Relaxed structures: I-42d CuGaSe2(110) on R-3c LaAlO3(11-20)

2 cells of CuGaSe2(110) on 2 of LaAlO3(11-20), with [1-10] along [2-201]; the film is strained by −3.3% and −4.5% in the plane and +3.2% along its normal. The learned potential PET-MAD placed the film on the substrate, for up to three pairs of terminations. DFT then relaxed up to 6 Å on each side of the interface, with the rest of the substrate held and the rest of the film rigid, and the same atoms of each slab alone.

The interface (28 Al, 24 Cu, 24 Ga, 28 La, 84 O and 48 Se atoms), relaxed in r2SCAN+rVV10:
236
Lattice="-0.0204 7.5582 0 -10.6788 0 0 0 0 56" pbc="T T F"
O -9.022 0.021 6.619
O -3.682 0.021 6.619
O -9.048 3.772 6.663
O -3.709 3.772 6.663
O -5.52 5.679 7.466
O -0.18 5.679 7.466
La -8.076 1.896 7.606
O -5.452 1.883 7.633
La -2.736 1.896 7.606
O -0.112 1.883 7.633
La -8.083 5.682 7.588
La -2.744 5.682 7.588
Al -10.54 3.81 7.733
Al -5.201 3.81 7.733
Al -10.53 7.535 7.711
Al -5.19 7.535 7.711
O -6.767 3.824 8.816
O -1.428 3.824 8.816
O -6.718 7.517 8.894
O -1.378 7.517 8.894
O -9.435 7.45 9.136
O -4.096 7.45 9.136
O -9.489 3.871 9.204
O -4.15 3.871 9.204
O -8.032 1.891 10.207
O -2.693 1.891 10.207
Al -8.014 0.006 10.331
Al -2.675 0.006 10.331
La -5.359 1.877 10.334
La -0.02 1.877 10.334
Al -8.011 3.773 10.33
Al -2.672 3.773 10.33
O -7.969 5.666 10.45
La -5.397 5.689 10.358
O -2.629 5.666 10.45
La -0.058 5.689 10.358
O -6.587 3.672 11.573
O -1.248 3.672 11.573
O -9.346 0.093 11.684
O -6.683 0.099 11.678
O -4.007 0.093 11.684
O -1.344 0.099 11.678
O -9.243 3.693 11.793
O -3.903 3.693 11.793
O -5.355 5.669 12.858
O -0.015 5.669 12.858
Al -5.339 0 13.008
Al 0 0 13.008
La -8.014 1.89 13.008
La -2.675 1.89 13.008
Al -5.35 3.779 13.008
Al -0.01 3.779 13.008
La -8.024 5.669 13.008
La -2.685 5.669 13.008
O -5.345 1.89 13.159
O -0.005 1.89 13.159
O -6.76 3.885 14.271
O -1.42 3.885 14.271
O -9.289 7.452 14.271
O -3.95 7.452 14.271
O -9.43 3.885 14.421
O -4.09 3.885 14.421
O -6.619 7.452 14.421
O -1.28 7.452 14.421
O -8.014 1.89 15.533
O -2.675 1.89 15.533
Al -8.009 0 15.683
Al -2.67 0 15.683
La -5.345 1.89 15.683
La -0.005 1.89 15.683
Al -8.019 3.779 15.683
Al -2.68 3.779 15.683
La -5.355 5.669 15.683
La -0.015 5.669 15.683
O -8.024 5.669 15.834
O -2.685 5.669 15.834
O -9.419 0.106 16.945
O -4.08 0.106 16.945
O -6.609 3.673 16.945
O -1.27 3.673 16.945
O -6.75 0.106 17.096
O -1.41 0.106 17.096
O -9.279 3.673 17.096
O -3.939 3.673 17.096
O -5.355 5.669 18.207
O -0.015 5.669 18.207
Al -5.339 0 18.358
Al 0 0 18.358
La -8.014 1.89 18.358
La -2.675 1.89 18.358
Al -5.35 3.779 18.358
Al -0.01 3.779 18.358
La -8.024 5.669 18.358
La -2.685 5.669 18.358
O -5.345 1.89 18.509
O -0.005 1.89 18.509
O -9.259 7.465 19.593
O -3.907 7.469 19.561
O -9.354 3.881 19.677
O -6.689 3.871 19.708
O -4.027 3.871 19.709
O -1.347 3.856 19.708
O -6.585 7.467 19.821
O -1.249 7.481 19.819
O -7.974 1.886 20.913
O -2.655 1.887 20.943
La -5.374 1.901 21.025
La -0.041 1.913 21.024
Al -8.041 3.785 21.039
La -10.692 5.65 21.007
La -5.357 5.66 21.013
Al -2.703 7.546 21.038
Al -2.69 3.793 21.057
O -2.659 5.673 21.13
Al -8.03 7.553 21.058
O -8.017 5.671 21.16
O -4.175 0.026 22.133
O -9.464 0.079 22.214
O -9.442 3.694 22.219
O -4.05 3.752 22.301
O -1.451 3.728 22.538
O -1.549 0.047 22.639
O -6.864 0.055 22.631
O -6.822 3.726 22.556
O -0.045 5.674 23.496
Al -10.634 0.009 23.564
Al -5.266 0.019 23.579
O -5.356 1.895 23.594
Al -10.597 3.773 23.597
Al -5.286 3.762 23.579
O -5.433 5.662 23.559
O -0.07 1.886 23.668
La -8.117 5.658 23.795
La -2.79 5.675 23.797
La -8.133 1.907 23.86
La -2.776 1.888 23.857
O -3.872 7.542 24.743
O -9.2 3.814 24.787
O -9.409 7.523 24.935
O -4.069 3.796 24.971
Cu -5.051 0.038 26.387
Cu -10.417 3.819 26.403
Se -1.236 5.644 26.44
Se -6.55 1.866 26.478
Se -1.119 1.865 26.531
Se -6.473 5.655 26.506
Ga -5.044 3.681 26.587
Ga -10.388 7.438 26.563
Cu -7.678 1.919 28.54
Se -9.175 3.742 28.491
Cu -2.339 5.699 28.521
Se -3.844 7.517 28.489
Se -9.093 0.024 28.57
Ga -2.391 1.853 28.575
Se -3.755 3.807 28.585
Ga -7.741 5.637 28.558
Se -1.115 1.831 30.606
Se -6.471 1.89 30.572
Cu -5.036 3.748 30.575
Ga -10.404 3.763 30.563
Se -6.472 5.61 30.597
Se -1.144 5.67 30.567
Cu -10.383 7.525 30.571
Ga -5.075 7.537 30.561
Ga -7.741 1.861 32.612
Cu -2.362 1.866 32.616
Se -3.809 3.724 32.606
Se -9.143 3.777 32.62
Cu -7.711 5.645 32.616
Ga -2.412 5.64 32.612
Se -9.159 7.503 32.606
Se -3.814 7.556 32.62
Se -1.13 1.887 34.647
Se -6.479 5.667 34.647
Se -6.473 1.834 34.663
Cu -10.375 3.753 34.651
Ga -5.077 3.751 34.656
Se -1.144 5.613 34.663
Ga -10.427 7.53 34.656
Cu -5.046 7.532 34.651
Cu -7.701 1.866 36.698
Ga -2.401 1.861 36.695
Se -9.149 3.724 36.688
Se -3.804 3.777 36.702
Ga -7.751 5.64 36.695
Cu -2.372 5.645 36.698
Se -3.82 7.503 36.688
Se -9.153 7.556 36.702
Se -1.134 1.834 38.745
Se -6.469 1.887 38.729
Ga -10.417 3.751 38.738
Cu -5.036 3.753 38.733
Se -6.484 5.613 38.745
Se -1.14 5.667 38.729
Cu -10.385 7.532 38.733
Ga -5.088 7.53 38.738
Ga -7.741 1.861 40.777
Cu -2.362 1.866 40.78
Se -3.809 3.724 40.77
Se -9.143 3.777 40.784
Cu -7.711 5.645 40.78
Ga -2.412 5.64 40.777
Se -9.159 7.503 40.77
Se -3.814 7.556 40.784
Se -6.473 1.834 42.827
Se -1.13 1.887 42.811
Cu -10.375 3.753 42.815
Ga -5.077 3.751 42.821
Se -1.144 5.613 42.827
Se -6.479 5.667 42.811
Ga -10.427 7.53 42.821
Cu -5.046 7.532 42.815
Ga -2.401 1.835 44.841
Cu -7.724 1.863 44.834
Ga -7.75 5.614 44.841
Cu -2.395 5.642 44.834
Se -9.181 3.726 44.851
Se -3.815 3.752 44.908
Se -9.164 7.531 44.908
Se -3.852 7.505 44.851
Se -1.07 1.777 46.832
Se -6.42 5.556 46.832
Ga -5.141 0.023 46.897
Se -6.469 1.989 46.85
Ga -10.491 3.802 46.897
Se -1.139 5.768 46.85
Cu -4.773 3.762 47.172
Cu -10.123 7.541 47.172
Cu -2.845 1.939 48.297
Cu -8.194 5.718 48.297
Ga -8.273 1.71 48.376
Ga -2.944 5.49 48.376
Se -9.313 3.747 48.973
Se -3.984 7.526 48.973
Se -3.882 3.674 49.39
Se -9.232 7.454 49.39

The strained slab of I-42d CuGaSe2(110) alone (24 Cu, 24 Ga and 48 Se atoms), relaxed in r2SCAN+rVV10:
96
Lattice="-0.0204 7.5582 0 -10.6788 0 0 0 0 38.4" pbc="T T F"
Se -6.531 1.773 7.516
Se -1.202 5.552 7.516
Se -1.276 1.849 7.93
Se -6.626 5.628 7.93
Ga -5.598 3.586 8.543
Ga -0.269 7.365 8.543
Cu -5.507 0.041 8.612
Cu -0.178 3.819 8.612
Cu -7.439 1.871 9.72
Cu -2.11 5.65 9.72
Ga -2.458 1.909 10.011
Ga -7.808 5.688 10.011
Se -9.12 0.103 10.067
Se -9.076 3.659 10.073
Se -3.79 3.883 10.067
Se -3.748 7.438 10.073
Se -6.477 1.849 11.999
Se -1.148 5.628 11.999
Se -1.162 1.822 12.064
Ga -10.407 3.712 12.074
Cu -5.061 3.739 12.078
Se -6.511 5.601 12.064
Cu -10.411 7.518 12.078
Ga -5.078 7.491 12.075
Ga -7.735 1.848 14.096
Cu -2.356 1.853 14.099
Se -3.804 3.711 14.089
Se -9.137 3.763 14.104
Cu -7.705 5.632 14.099
Ga -2.406 5.627 14.096
Se -9.153 7.49 14.089
Se -3.808 7.542 14.104
Se -6.468 1.821 16.146
Se -1.124 1.874 16.131
Cu -10.369 3.74 16.135
Ga -5.072 3.737 16.14
Se -1.138 5.6 16.146
Se -6.473 5.653 16.131
Ga -10.421 7.517 16.14
Cu -5.04 7.519 16.135
Ga -2.396 1.848 18.178
Cu -7.695 1.853 18.181
Se -9.143 3.711 18.172
Se -3.798 3.763 18.186
Ga -7.745 5.627 18.178
Cu -2.366 5.632 18.181
Se -9.148 7.542 18.186
Se -3.814 7.49 18.172
Se -1.128 1.821 20.228
Se -6.463 1.874 20.213
Ga -10.411 3.737 20.222
Cu -5.03 3.74 20.217
Se -6.478 5.6 20.228
Se -1.134 5.653 20.213
Cu -10.38 7.519 20.217
Ga -5.082 7.517 20.222
Ga -7.735 1.848 22.26
Cu -2.356 1.853 22.263
Se -3.804 3.711 22.254
Se -9.137 3.763 22.268
Cu -7.705 5.632 22.263
Ga -2.406 5.627 22.26
Se -9.153 7.49 22.254
Se -3.808 7.542 22.268
Se -6.468 1.821 24.31
Se -1.124 1.874 24.295
Cu -10.369 3.74 24.299
Ga -5.072 3.737 24.304
Se -1.138 5.6 24.31
Se -6.473 5.653 24.295
Ga -10.421 7.517 24.304
Cu -5.04 7.519 24.299
Cu -7.718 1.85 26.317
Ga -2.395 1.821 26.325
Se -9.175 3.713 26.335
Ga -7.745 5.6 26.325
Cu -2.389 5.629 26.317
Se -3.846 7.492 26.335
Se -3.809 3.738 26.391
Se -9.159 7.517 26.391
Se -1.064 1.763 28.315
Se -6.463 1.975 28.334
Se -6.414 5.542 28.315
Se -1.134 5.754 28.334
Ga -5.135 0.009 28.381
Ga -10.485 3.788 28.381
Cu -4.767 3.748 28.655
Cu -10.117 7.527 28.655
Cu -2.839 1.925 29.781
Cu -8.188 5.704 29.781
Ga -8.267 1.697 29.86
Ga -2.938 5.476 29.86
Se -9.307 3.734 30.456
Se -3.978 7.513 30.456
Se -3.876 3.661 30.873
Se -9.226 7.44 30.873

The interface (28 Al, 24 Cu, 24 Ga, 28 La, 84 O and 48 Se atoms), relaxed in r2SCAN+rVV10:
236
Lattice="-0.0204 7.5582 0 -10.6788 0 0 0 0 57.6" pbc="T T F"
O -7.018 0.018 7.272
O -1.679 0.018 7.272
O -9.016 3.761 7.268
O -3.677 3.761 7.268
La -8.016 1.891 8.236
La -2.677 1.891 8.236
O -10.692 5.671 8.175
La -8.026 5.672 8.195
O -5.353 5.671 8.175
La -2.687 5.672 8.195
O -5.345 1.888 8.3
O -0.005 1.888 8.3
Al -10.479 3.797 8.361
Al -5.139 3.797 8.361
Al -5.572 7.542 8.363
Al -0.233 7.542 8.363
O -6.788 3.825 9.372
O -1.448 3.825 9.372
O -9.264 7.513 9.381
O -3.925 7.513 9.381
O -9.502 3.83 9.871
O -4.162 3.83 9.871
O -6.55 7.504 9.872
O -1.21 7.504 9.872
O -8.012 1.89 10.855
O -2.673 1.89 10.855
Al -8.012 0.007 10.959
Al -2.673 0.007 10.959
La -5.344 1.89 10.962
La -0.005 1.89 10.962
Al -8.017 3.771 10.958
Al -2.678 3.771 10.958
O -8.025 5.668 11.05
La -5.354 5.671 10.982
O -2.686 5.668 11.05
La -0.015 5.671 10.982
O -9.459 0.08 12.175
O -4.12 0.08 12.175
O -6.569 3.7 12.173
O -1.229 3.7 12.173
O -6.806 0.086 12.441
O -1.466 0.086 12.441
O -9.224 3.691 12.441
O -3.884 3.691 12.441
O -5.355 5.669 13.486
O -0.015 5.669 13.486
Al -5.339 0 13.636
Al 0 0 13.636
La -8.014 1.89 13.636
La -2.675 1.89 13.636
Al -5.35 3.779 13.636
Al -0.01 3.779 13.636
La -8.024 5.669 13.636
La -2.685 5.669 13.636
O -5.345 1.89 13.787
O -0.005 1.89 13.787
O -6.76 3.885 14.898
O -1.42 3.885 14.898
O -9.289 7.452 14.898
O -3.95 7.452 14.898
O -9.43 3.885 15.049
O -4.09 3.885 15.049
O -6.619 7.452 15.049
O -1.28 7.452 15.049
O -8.014 1.89 16.16
O -2.675 1.89 16.16
Al -8.009 0 16.311
Al -2.67 0 16.311
La -5.345 1.89 16.311
La -0.005 1.89 16.311
Al -8.019 3.779 16.311
Al -2.68 3.779 16.311
La -5.355 5.669 16.311
La -0.015 5.669 16.311
O -8.024 5.669 16.461
O -2.685 5.669 16.461
O -9.419 0.106 17.573
O -4.08 0.106 17.573
O -6.609 3.673 17.573
O -1.27 3.673 17.573
O -6.75 0.106 17.724
O -1.41 0.106 17.724
O -9.279 3.673 17.724
O -3.939 3.673 17.724
O -5.355 5.669 18.835
O -0.015 5.669 18.835
Al -5.339 0 18.986
Al 0 0 18.986
La -8.014 1.89 18.986
La -2.675 1.89 18.986
Al -5.35 3.779 18.986
Al -0.01 3.779 18.986
La -8.024 5.669 18.986
La -2.685 5.669 18.986
O -5.345 1.89 19.136
O -0.005 1.89 19.136
O -6.804 3.865 20.198
O -1.457 3.869 20.226
O -9.212 7.475 20.157
O -3.866 7.467 20.157
O -9.47 3.851 20.469
O -4.128 3.86 20.481
O -6.569 7.482 20.457
O -1.228 7.481 20.471
O -8.008 1.899 21.588
La -5.363 1.895 21.642
O -2.673 1.9 21.592
La -0.018 1.899 21.648
Al -8.008 3.791 21.678
Al -2.673 3.79 21.703
La -5.366 5.675 21.656
La -0.02 5.668 21.663
Al -8.036 7.55 21.669
Al -2.693 7.551 21.673
O -8.035 5.664 21.771
O -2.682 5.663 21.812
O -4.195 0.05 22.675
O -9.549 0.054 22.675
O -6.536 3.75 22.802
O -1.24 3.721 22.879
O -6.811 0.029 23.229
O -1.487 0.05 23.276
O -9.207 3.735 23.305
O -3.855 3.744 23.36
Al -10.468 0.015 24.206
Al -5.146 0.015 24.177
O -0.041 5.687 24.238
O -5.37 1.863 24.335
Al -5.492 3.764 24.265
Al -0.119 3.764 24.269
O -5.35 5.695 24.281
O -0.012 1.87 24.381
La -7.986 5.661 24.448
La -7.975 1.895 24.498
La -2.646 1.88 24.508
La -2.651 5.684 24.469
O -3.669 7.544 25.204
O -8.971 7.551 25.193
O -6.84 3.807 25.485
O -1.346 3.781 25.673
Se -4.278 2.276 27.291
Cu -5.994 3.942 27.281
Se -9.641 5.517 27.276
Se -9.708 1.85 27.421
Ga -0.504 3.771 27.391
Se -4.341 5.699 27.515
Cu -0.049 7.377 28.01
Ga -5.098 0.303 28.132
Cu -3.296 1.829 29.381
Se -7.065 3.882 29.444
Cu -8.616 5.683 29.384
Se -7.07 0.005 29.459
Ga -8.47 1.973 29.464
Se -1.707 3.628 29.499
Se -1.794 7.537 29.526
Ga -3.114 5.52 29.564
Ga -0.445 0.033 31.537
Se -9.704 1.935 31.541
Se -4.405 1.864 31.52
Ga -5.82 3.784 31.503
Cu -0.456 3.803 31.525
Se -9.722 5.684 31.495
Cu -5.877 7.552 31.5
Se -4.415 5.697 31.573
Se -7.044 0.036 33.558
Cu -8.491 1.894 33.567
Ga -3.112 1.899 33.564
Se -7.059 3.762 33.571
Se -1.714 3.815 33.558
Ga -8.462 5.678 33.564
Cu -3.162 5.673 33.567
Se -1.73 7.542 33.571
Ga -5.776 0.009 35.608
Cu -0.478 0.007 35.603
Se -9.723 1.873 35.598
Se -4.38 1.926 35.614
Cu -5.827 3.786 35.603
Ga -0.447 3.788 35.608
Se -9.729 5.705 35.614
Se -4.394 5.652 35.598
Se -1.704 0.036 37.639
Ga -8.452 1.899 37.646
Cu -3.152 1.894 37.649
Se -7.054 3.815 37.639
Cu -8.502 5.673 37.649
Ga -3.122 5.678 37.646
Se -1.72 3.762 37.654
Se -7.07 7.542 37.654
Cu -5.817 0.007 39.685
Ga -0.436 0.009 39.69
Se -9.719 1.926 39.696
Se -4.384 1.873 39.681
Ga -5.786 3.788 39.69
Cu -0.488 3.786 39.685
Se -9.734 5.652 39.681
Se -4.39 5.705 39.696
Se -7.044 0.036 41.722
Cu -8.491 1.894 41.731
Ga -3.112 1.899 41.728
Se -7.059 3.762 41.736
Se -1.714 3.815 41.722
Ga -8.462 5.678 41.728
Cu -3.162 5.673 41.731
Se -1.73 7.542 41.736
Ga -5.776 0.009 43.772
Cu -0.478 0.007 43.767
Se -9.723 1.873 43.763
Se -4.38 1.926 43.778
Cu -5.827 3.786 43.767
Ga -0.447 3.788 43.772
Se -9.729 5.705 43.778
Se -4.394 5.652 43.763
Se -1.672 0.034 45.803
Ga -8.452 1.925 45.793
Cu -3.129 1.897 45.785
Se -7.021 3.813 45.803
Cu -8.479 5.676 45.785
Ga -3.123 5.704 45.793
Se -7.038 0.009 45.859
Se -1.709 3.788 45.859
Se -4.384 1.771 47.802
Se -9.783 1.983 47.783
Ga -5.712 3.737 47.849
Se -9.734 5.55 47.802
Se -4.454 5.762 47.783
Ga -0.383 7.516 47.849
Cu -0.751 3.777 48.123
Cu -6.1 7.556 48.123
Cu -8.008 1.821 49.248
Cu -2.679 5.6 49.248
Ga -2.58 2.049 49.328
Ga -7.929 5.829 49.328
Se -1.54 0.013 49.924
Se -6.89 3.792 49.924
Se -6.971 0.086 50.342
Se -1.642 3.865 50.342

The interface (28 Al, 24 Cu, 24 Ga, 28 La, 84 O and 48 Se atoms), relaxed in r2SCAN+rVV10:
236
Lattice="-0.0204 7.5582 0 -10.6788 0 0 0 0 57.6" pbc="T T F"
O -8.99 0.021 7.256
O -3.65 0.021 7.256
O -7.043 3.759 7.258
O -1.704 3.759 7.258
La -8.014 1.893 8.242
La -2.674 1.893 8.242
La -8.025 5.67 8.197
O -5.355 5.668 8.152
La -2.686 5.67 8.197
O -0.015 5.668 8.152
O -10.682 1.89 8.284
O -5.343 1.89 8.284
Al -5.569 3.799 8.346
Al -0.229 3.799 8.346
Al -10.48 7.539 8.346
Al -5.141 7.539 8.346
O -9.275 3.832 9.411
O -3.936 3.832 9.411
O -6.774 7.505 9.406
O -1.435 7.505 9.406
O -6.558 3.844 9.836
O -1.219 3.844 9.836
O -9.491 7.489 9.834
O -4.151 7.489 9.834
O -8.014 1.889 10.844
O -2.675 1.889 10.844
Al -8.024 0.007 10.96
Al -2.685 0.007 10.96
La -5.345 1.892 10.966
La -0.006 1.892 10.966
Al -8.004 3.772 10.962
Al -2.665 3.772 10.962
La -5.355 5.67 10.98
La -0.016 5.67 10.98
O -8.023 5.67 11.066
O -2.683 5.67 11.066
O -6.634 0.082 12.254
O -1.295 0.082 12.254
O -9.393 3.697 12.257
O -4.053 3.697 12.257
O -9.291 0.105 12.364
O -3.952 0.105 12.364
O -6.736 3.671 12.363
O -1.396 3.671 12.363
O -5.355 5.669 13.488
O -0.015 5.669 13.488
Al -5.339 0 13.639
Al 0 0 13.639
La -8.014 1.89 13.639
La -2.675 1.89 13.639
Al -5.35 3.779 13.639
Al -0.01 3.779 13.639
La -8.024 5.669 13.639
La -2.685 5.669 13.639
O -5.345 1.89 13.789
O -0.005 1.89 13.789
O -6.76 3.885 14.901
O -1.42 3.885 14.901
O -9.289 7.452 14.901
O -3.95 7.452 14.901
O -9.43 3.885 15.052
O -4.09 3.885 15.052
O -6.619 7.452 15.052
O -1.28 7.452 15.052
O -8.014 1.89 16.163
O -2.675 1.89 16.163
Al -8.009 0 16.314
Al -2.67 0 16.314
La -5.345 1.89 16.314
La -0.005 1.89 16.314
Al -8.019 3.779 16.314
Al -2.68 3.779 16.314
La -5.355 5.669 16.314
La -0.015 5.669 16.314
O -8.024 5.669 16.464
O -2.685 5.669 16.464
O -9.419 0.106 17.576
O -4.08 0.106 17.576
O -6.609 3.673 17.576
O -1.27 3.673 17.576
O -6.75 0.106 17.726
O -1.41 0.106 17.726
O -9.279 3.673 17.726
O -3.939 3.673 17.726
O -5.355 5.669 18.838
O -0.015 5.669 18.838
Al -5.339 0 18.988
Al 0 0 18.988
La -8.014 1.89 18.988
La -2.675 1.89 18.988
Al -5.35 3.779 18.988
Al -0.01 3.779 18.988
La -8.024 5.669 18.988
La -2.685 5.669 18.988
O -5.345 1.89 19.139
O -0.005 1.89 19.139
O -9.28 3.894 20.241
O -3.934 3.886 20.24
O -6.732 7.45 20.283
O -1.384 7.449 20.311
O -6.63 3.86 20.386
O -1.289 3.865 20.399
O -9.401 7.473 20.39
O -4.061 7.481 20.401
O -8.017 1.881 21.56
La -5.358 1.886 21.646
O -2.658 1.879 21.584
La -0.015 1.88 21.659
Al -8.04 3.787 21.673
Al -2.699 3.788 21.676
La -10.69 5.662 21.663
La -5.36 5.66 21.657
Al -7.998 7.548 21.681
Al -2.663 7.547 21.703
O -8.024 5.676 21.806
O -2.701 5.677 21.818
O -9.539 3.718 22.717
O -4.185 3.698 22.721
O -6.546 0.07 22.843
O -1.254 0.042 22.921
O -6.798 3.72 23.203
O -1.479 3.747 23.249
O -9.224 0.048 23.274
O -3.873 0.064 23.335
Al -10.47 3.763 24.228
Al -5.148 3.762 24.203
O -5.368 5.64 24.248
Al -5.489 0.023 24.285
Al -0.114 0.023 24.283
O -0.015 5.65 24.293
O -5.356 1.922 24.423
O -0.039 1.914 24.351
La -7.983 5.677 24.445
La -7.978 1.883 24.503
La -2.646 1.912 24.523
La -2.65 5.668 24.454
O -8.945 3.8 25.215
O -3.636 3.799 25.223
O -6.866 7.539 25.501
O -1.355 7.52 25.689
Cu -6.003 0.15 27.3
Se -9.633 1.736 27.312
Se -4.306 6.054 27.272
Se -9.726 5.628 27.42
Ga -0.518 7.542 27.407
Se -4.348 1.914 27.529
Cu -0.051 3.603 28.019
Ga -5.117 4.084 28.135
Cu -8.611 1.903 29.417
Cu -3.325 5.608 29.368
Se -7.067 0.099 29.46
Se -7.086 3.783 29.469
Se -1.798 3.76 29.532
Ga -8.49 5.746 29.467
Se -1.734 7.404 29.507
Ga -3.117 1.742 29.574
Cu -0.462 0.015 31.532
Se -9.732 1.9 31.511
Cu -5.877 3.772 31.512
Ga -0.469 3.813 31.546
Se -4.421 5.64 31.524
Se -9.724 5.71 31.547
Ga -5.839 7.556 31.515
Se -4.418 1.915 31.583
Se -1.717 0.032 33.567
Ga -8.464 1.895 33.573
Cu -3.165 1.89 33.577
Se -7.066 3.811 33.567
Se -1.733 3.758 33.581
Cu -8.514 5.669 33.577
Ga -3.135 5.674 33.573
Se -7.082 7.538 33.581
Cu -5.83 0.003 35.612
Ga -0.449 0.005 35.617
Se -9.732 1.922 35.623
Se -4.397 1.869 35.608
Ga -5.798 3.784 35.617
Cu -0.501 3.782 35.612
Se -9.746 5.648 35.608
Se -4.402 5.701 35.623
Se -7.056 0.032 37.649
Se -1.727 3.811 37.649
Cu -8.504 1.89 37.659
Ga -3.125 1.895 37.655
Se -7.072 3.758 37.663
Ga -8.474 5.674 37.655
Cu -3.175 5.669 37.659
Se -1.743 7.538 37.663
Ga -5.788 0.005 39.699
Cu -0.49 0.003 39.694
Se -9.736 1.869 39.69
Se -4.392 1.922 39.706
Cu -5.84 3.782 39.694
Ga -0.459 3.784 39.699
Se -4.407 5.648 39.69
Se -9.742 5.701 39.706
Se -1.717 0.032 41.731
Ga -8.464 1.895 41.738
Cu -3.165 1.89 41.741
Se -7.066 3.811 41.731
Se -1.733 3.758 41.745
Cu -8.514 5.669 41.741
Ga -3.135 5.674 41.738
Se -7.082 7.538 41.745
Cu -5.83 0.003 43.776
Ga -0.449 0.005 43.781
Se -9.732 1.922 43.788
Se -4.397 1.869 43.772
Ga -5.798 3.784 43.781
Cu -0.501 3.782 43.776
Se -9.746 5.648 43.772
Se -4.402 5.701 43.788
Se -7.024 0.03 45.812
Cu -8.481 1.893 45.795
Ga -3.125 1.921 45.802
Se -1.695 3.809 45.812
Ga -8.475 5.7 45.802
Cu -3.152 5.672 45.795
Se -1.712 0.004 45.869
Se -7.061 3.784 45.869
Se -9.736 1.767 47.811
Se -4.456 1.979 47.793
Se -4.407 5.546 47.811
Se -9.806 5.758 47.793
Ga -0.385 3.733 47.858
Ga -5.735 7.512 47.858
Cu -6.103 3.773 48.133
Cu -0.774 7.552 48.133
Cu -2.681 1.817 49.258
Ga -7.932 2.046 49.337
Cu -8.031 5.596 49.258
Ga -2.603 5.825 49.337
Se -6.892 0.009 49.934
Se -1.563 3.788 49.934
Se -1.644 0.082 50.351
Se -6.994 3.861 50.351
